Relaxed crystal structures

Cu2CoAlO4 (P-3m1), relaxed in r2SCAN:
{"group": "P-3m1", "cell": {"a": 2.839, "c": 11.269}, "sites": [["Cu", "2d", "1/3", "2/3", 0.2513], ["Al", "1a", 0, 0, 0], ["Co", "1b", 0, 0, 0.5], ["O", "2d", "1/3", "2/3", 0.0856], ["O", "2d", "1/3", "2/3", 0.4139]]}

Cu3CoAl2O6 (C2/m), relaxed in r2SCAN:
{"group": "C2/m", "cell": {"a": 4.915, "b": 8.513, "c": 5.878, "beta": 106.2}, "sites": [["Co", "2a", 0, 0, 0], ["Al", "4g", 0, 0.3333, 0], ["Cu", "2d", 0, 0.5, 0.5], ["Cu", "4h", 0, 0.1635, 0.5], ["O", "4i", 0.3944, 0, 0.1722], ["O", "8j", 0.3889, 0.3317, 0.1721]]}

Cu3GaAl2O6 (P-3m1), relaxed in r2SCAN:
{"group": "P-3m1", "cell": {"a": 2.885, "c": 17.027}, "sites": [["Ga", "1a", 0, 0, 0], ["Al", "2d", "1/3", "2/3", 0.6651], ["Cu", "2d", "1/3", "2/3", 0.1698], ["Cu", "1b", 0, 0, 0.5], ["O", "2d", "1/3", "2/3", 0.0609], ["O", "2d", "1/3", "2/3", 0.2789], ["O", "2c", 0, 0, 0.3908]]}
